Relaxed surfaces of Na4P4Sn3Ge (P3m1)

Miller indices refer to the conventional cell with roughly a = 7.6 Å, c = 5.8 Å. A slab's termination, or an adsorbate's site, needn't be the most stable one. Unless it was free, the lattice is the bulk crystal's, which may come from another functional.

A (0001) slab (4 Ge, 16 Na, 16 P and 12 Sn atoms), relaxed in r2SCAN+rVV10 with the first 16 atoms held:
48
Lattice="7.6371 0 0 0 13.2278 0 0 0 26.4017" pbc="T T F"
P 1.833 1.058 11.218
P 5.804 1.058 11.218
P 3.819 4.498 11.218
P 1.986 7.672 11.218
P 5.651 7.672 11.218
P 0 11.111 11.218
P 0 4.409 11.303
P 3.819 11.023 11.303
Na 3.819 2.205 13.075
Na 0 8.819 13.075
Na 0 2.165 13.201
Na 1.943 5.531 13.201
Na 5.694 5.531 13.201
Na 3.819 8.779 13.201
Na 1.875 12.145 13.201
Na 5.762 12.145 13.201
Na 1.684 0.962 7.917
Na 5.526 5.453 7.872
Na 3.675 8.688 7.862
Sn 1.881 3.344 9.917
Sn 5.77 3.278 9.934
Sn 0.009 6.589 9.912
Sn 5.71 9.939 9.907
Sn 1.911 9.976 9.93
Sn 3.835 13.183 9.912
Ge 7.623 13.223 10.04
Ge 3.825 6.616 10.089
Sn 1.913 3.327 15.732
Sn 5.813 3.343 15.79
Sn 7.601 6.616 15.756
Sn 5.69 9.906 15.758
Sn 1.933 9.964 15.75
Sn 3.821 13.139 15.763
Ge 3.885 6.645 15.877
Ge 0.03 13.201 15.883
P 5.809 1.041 17.035
P 1.869 1.055 17.03
P 3.86 4.489 17.026
P 1.993 7.7 16.985
P 5.667 7.686 17.12
P 0 11.1 17.051
P 0.061 4.442 17.155
P 3.796 10.987 17.151
Na 3.829 2.211 18.589
Na 0.06 8.821 18.621
Na 0.031 2.193 18.725
Na 2.068 5.638 18.745
Na 5.685 12.035 18.755

A (11-20) slab (3 Ge, 12 Na, 12 P and 9 Sn atoms), relaxed in r2SCAN+rVV10:
36
Lattice="5.7908 0 0 0 13.2278 0 0 0 26.4285" pbc="T T F"
P 3.875 5.432 7.44
Na 5.709 7.464 7.6
Sn 2.348 3.57 7.923
P 3.8 8.986 9.145
Sn 2.567 6.705 9.269
P 3.891 1.971 9.371
Na 0.151 10.972 9.42
Na 5.517 4.354 9.451
Ge 2.569 0.134 9.896
Na 5.696 7.736 11.145
Sn 2.617 9.853 11.231
Na 5.77 1.145 11.311
Sn 2.501 3.296 11.307
P 3.988 12.099 11.282
P 3.749 5.575 11.355
Sn 2.609 0.054 13.214
P 3.924 2.273 13.214
Na 5.757 4.644 13.214
Ge 2.547 6.562 13.214
P 3.828 8.632 13.214
Na 0.041 10.829 13.214
Na 5.77 1.145 15.117
Sn 2.501 3.296 15.121
P 3.749 5.575 15.074
P 3.988 12.099 15.146
Sn 2.617 9.853 15.197
Na 5.696 7.736 15.283
Ge 2.569 0.134 16.532
Na 5.517 4.354 16.978
Na 0.151 10.972 17.008
P 3.891 1.971 17.058
Sn 2.567 6.705 17.16
P 3.8 8.986 17.284
Sn 2.348 3.57 18.506
Na 5.709 7.464 18.829
P 3.875 5.432 18.988

A (11-20) slab (3 Ge, 12 Na, 12 P and 9 Sn atoms), relaxed in r2SCAN+rVV10:
36
Lattice="5.7908 0 0 0 13.2278 0 0 0 26.4285" pbc="T T F"
P 3.892 5.408 7.455
Na 5.737 7.443 7.585
Sn 2.36 3.52 7.902
Sn 2.624 6.726 9.248
P 3.865 8.973 9.152
P 3.848 1.967 9.387
Na 0.132 11.063 9.37
Na 5.517 4.321 9.474
Ge 2.578 0.04 9.745
Na 5.706 7.757 11.175
Sn 2.627 9.88 11.19
Na 5.775 1.134 11.307
Sn 2.479 3.309 11.302
P 3.954 12.123 11.25
P 3.726 5.596 11.365
Sn 2.573 0.005 13.214
P 3.872 2.246 13.214
Na 5.741 4.599 13.214
Ge 2.564 6.615 13.214
P 3.798 8.697 13.214
Na 0.014 10.899 13.214
Na 5.775 1.134 15.121
Sn 2.479 3.309 15.127
P 3.726 5.596 15.063
Sn 2.627 9.88 15.239
P 3.954 12.123 15.178
Na 5.706 7.757 15.253
Ge 2.578 0.04 16.683
P 3.848 1.967 17.041
Na 5.517 4.321 16.954
Na 0.132 11.063 17.059
Sn 2.624 6.726 17.18
P 3.865 8.973 17.276
Sn 2.36 3.52 18.527
Na 5.737 7.443 18.843
P 3.892 5.408 18.973

A (0001) slab (2 Ge, 8 Na, 8 P and 6 Sn atoms), relaxed in r2SCAN+rVV10 with the first 12 atoms held:
24
Lattice="7.6371 0 0 -3.8185 6.6139 0 0 0 23.8728" pbc="T T F"
Na 3.819 2.205 10.546
Na 0 2.165 10.672
Na -1.943 5.531 10.672
Na 1.943 5.531 10.672
Sn -1.891 3.317 13.201
Sn 1.891 3.317 13.201
Sn 0 6.593 13.201
Ge 0 0 13.274
P 1.833 1.058 14.48
P 5.804 1.058 14.48
P 3.819 4.498 14.48
P 0 4.409 14.565
Sn -1.807 3.366 7.38
Sn 1.807 3.366 7.38
Sn 0 6.496 7.38
Ge 0 0 8.039
P 1.906 1.101 8.769
P 5.731 1.101 8.769
P 3.819 4.413 8.769
P 0 4.409 8.942
Na 3.819 2.205 16.259
Na 0 2.205 16.39
Na -1.909 5.511 16.39
Na 1.909 5.511 16.39

A (01-11) slab (3 Ge, 12 Na, 12 P and 9 Sn atoms), relaxed in r2SCAN+rVV10 with the first 12 atoms held:
36
Lattice="7.6371 0 0 3.8185 8.7908 0 0 0 26.6875" pbc="T T F"
Sn 7.637 6.626 11.767
Ge 3.819 6.689 11.808
P 5.651 8.28 12.018
P 9.623 8.28 12.018
Na 3.819 1.575 12.66
Na 7.637 1.628 12.781
Sn 1.891 4.161 13.925
Sn 5.746 4.161 13.925
P 3.819 5.891 14.11
P 7.637 5.881 14.232
Na 5.694 7.975 14.921
Na 9.58 7.975 14.921
Sn 7.637 2.82 7.396
P 5.708 4.628 7.581
P 9.566 4.628 7.581
Na 3.819 6.827 7.688
Ge 3.819 3.573 8.055
Na 7.637 6.646 8.246
Sn 1.821 0.307 9.52
Sn 5.816 0.307 9.52
P 3.819 1.984 9.754
P 7.637 2.061 9.923
Na 1.883 4.219 10.476
Na 5.755 4.219 10.476
Ge 7.637 1.811 16.172
Sn 3.819 1.358 16.448
P 1.898 3.307 16.428
P 5.739 3.307 16.428
Na 3.819 5.468 16.927
Na 7.637 5.459 17.009
Sn 5.726 8.097 18.14
Sn 9.548 8.097 18.14
P 7.637 0.962 18.451
P 3.819 0.705 19.07
Na 1.944 2.77 19.17
Na 5.693 2.77 19.17

A (01-12) slab (4 Ge, 16 Na, 16 P and 12 Sn atoms), relaxed in r2SCAN+rVV10 with the first 23 atoms held:
48
Lattice="7.6371 0 0 0 14.4398 0 0 0 26.1912" pbc="T T F"
P 1.833 0.174 10.801
P 5.804 0.174 10.801
Na 1.943 5.066 10.824
Na 5.694 5.066 10.824
Sn 1.927 10.111 11.376
Sn 5.71 10.111 11.376
Na 3.819 1.969 12.043
P 0 11.705 12.074
Na 0 1.983 12.174
P 3.819 11.659 12.188
Sn 0 7.053 12.715
Ge 3.819 7.102 12.774
P 1.986 8.555 13.454
P 5.651 8.555 13.454
Na 1.875 13.447 13.476
Na 5.762 13.447 13.476
Sn 1.891 4.053 14.029
Sn 5.746 4.053 14.029
P 3.819 5.647 14.727
Na 0 10.35 14.695
P 0 5.6 14.84
Na 3.819 10.364 14.826
Sn 3.819 0.995 15.367
Sn 0 4.946 7.686
P 1.969 6.546 8.244
P 5.668 6.546 8.244
Ge 3.819 5.313 8.377
Sn 1.812 1.739 8.643
Sn 5.825 1.739 8.643
Na 3.819 8.694 8.886
Na 0 8.337 9.309
P 3.819 3.291 9.468
P 0 3.315 9.68
Sn 3.819 13.101 9.999
Ge 0 13.193 10.137
Ge 0 1.106 15.399
Na 1.917 7.355 15.946
Na 5.72 7.355 15.946
P 1.846 2.518 16.164
P 5.791 2.518 16.164
Sn 1.806 12.2 16.67
Sn 5.831 12.2 16.67
Na 3.819 4.211 17.18
P 0 13.929 17.18
Na 0 4.226 17.342
P 3.819 13.641 17.296
Na 1.947 0.868 18.537
Na 5.69 0.868 18.537
